Relaxed point defects in LaNiGe3 (I4mm)

Each is one defect in a periodic cell, named by the atoms that it adds and removes. Nearby atoms may have rearranged, and its site needn't be the most stable one. Unless it was free, the lattice is the bulk crystal's, which may come from another functional.

One interstitial H atom (Ge6HLa2Ni2), relaxed in LDA with the lattice free:
11
Lattice="-4.3974 -4.3422 -0.0965 -8.7927 -8.4705 9.3987 10.9991 14.8678 -14.0506" pbc="T T T"
Ni 6.597 10.504 -10.976
Ge 2.188 4.227 -7.244
Ni 0.003 4.126 -6.356
Ge -2.206 -0.126 -2.64
Ge 0.008 2.199 -2.466
H -2.19 0.789 -0.67
Ge -2.223 -2.118 0.615
Ge -4.385 -2.153 2.2
La -6.611 -6.399 4.558
Ge -8.779 -8.47 5.352
La -8.781 -8.46 9.333
